Relaxed point defects in TiSi (Pnma)

Each is one defect in a periodic cell, named by the atoms that it adds and removes. Nearby atoms may have rearranged, and its site needn't be the most stable one. Unless it was free, the lattice is the bulk crystal's, which may come from another functional.

Os in place of one Si atom (OsSi31Ti32), relaxed in r2SCAN:
64
Lattice="0 0 9.9795 6.5083 -7.2619 -4.9897 6.5083 7.2619 4.9897" pbc="T T T"
Ti 8.579 -4.561 -1.86
Si 6.806 -2.679 -1.782
Os 6.677 -6.354 -1.679
Si 3.522 -2.701 -0.722
Si 10.048 -2.73 -0.725
Ti 5.369 -4.451 -0.645
Ti 7.661 -2.715 0.64
Ti 1.129 0.908 0.644
Ti 7.661 0.908 0.641
Si 2.957 -0.902 0.724
Si 9.48 -0.916 0.714
Si 6.22 -4.529 1.787
Si 6.232 -0.905 1.775
Ti 10.901 0.908 1.818
Ti 4.396 -2.71 1.861
Ti 4.416 0.908 1.85
Ti 8.61 -4.546 3.135
Ti 2.071 -0.885 3.13
Ti 8.635 -0.899 3.132
Ti 8.635 2.715 3.132
Si 6.775 -6.354 3.225
Si 6.801 -2.715 3.224
Si 6.808 0.908 3.216
Si 6.801 4.531 3.224
Ti 5.364 -4.536 4.35
Si 3.54 -2.716 4.265
Si 10.03 -2.745 4.268
Ti 11.878 -0.996 4.345
Ti 5.373 -0.901 4.346
Si 3.544 0.908 4.264
Si 10.109 0.908 4.263
Ti 5.373 2.717 4.346
Ti 7.656 -2.712 5.634
Ti 1.13 0.908 5.607
Ti 7.666 0.908 5.625
Ti 7.656 4.528 5.634
Si 2.974 -0.909 5.709
Si 9.489 -0.903 5.702
Si 2.974 2.724 5.709
Si 9.489 2.718 5.702
Si 6.222 -4.518 6.762
Si 6.225 -0.89 6.757
Ti 10.903 0.908 6.85
Si 6.225 2.706 6.757
Si 6.222 6.333 6.762
Ti 4.398 -2.703 6.85
Ti 4.394 0.908 6.85
Ti 4.398 4.519 6.85
Ti 2.102 -0.9 8.125
Ti 8.628 -0.896 8.112
Ti 8.628 2.711 8.112
Si 6.803 0.908 8.213
Si 6.806 4.494 8.197
Ti 5.363 -0.896 9.344
Ti 11.872 -0.911 9.34
Si 3.532 0.908 9.257
Si 10.057 0.908 9.252
Ti 5.363 2.712 9.344
Ti 7.661 4.531 10.619
Si 2.957 2.717 10.703
Si 9.48 2.731 10.694
Si 6.232 2.721 11.754
Ti 4.396 4.525 11.841
Si 6.22 6.344 11.766
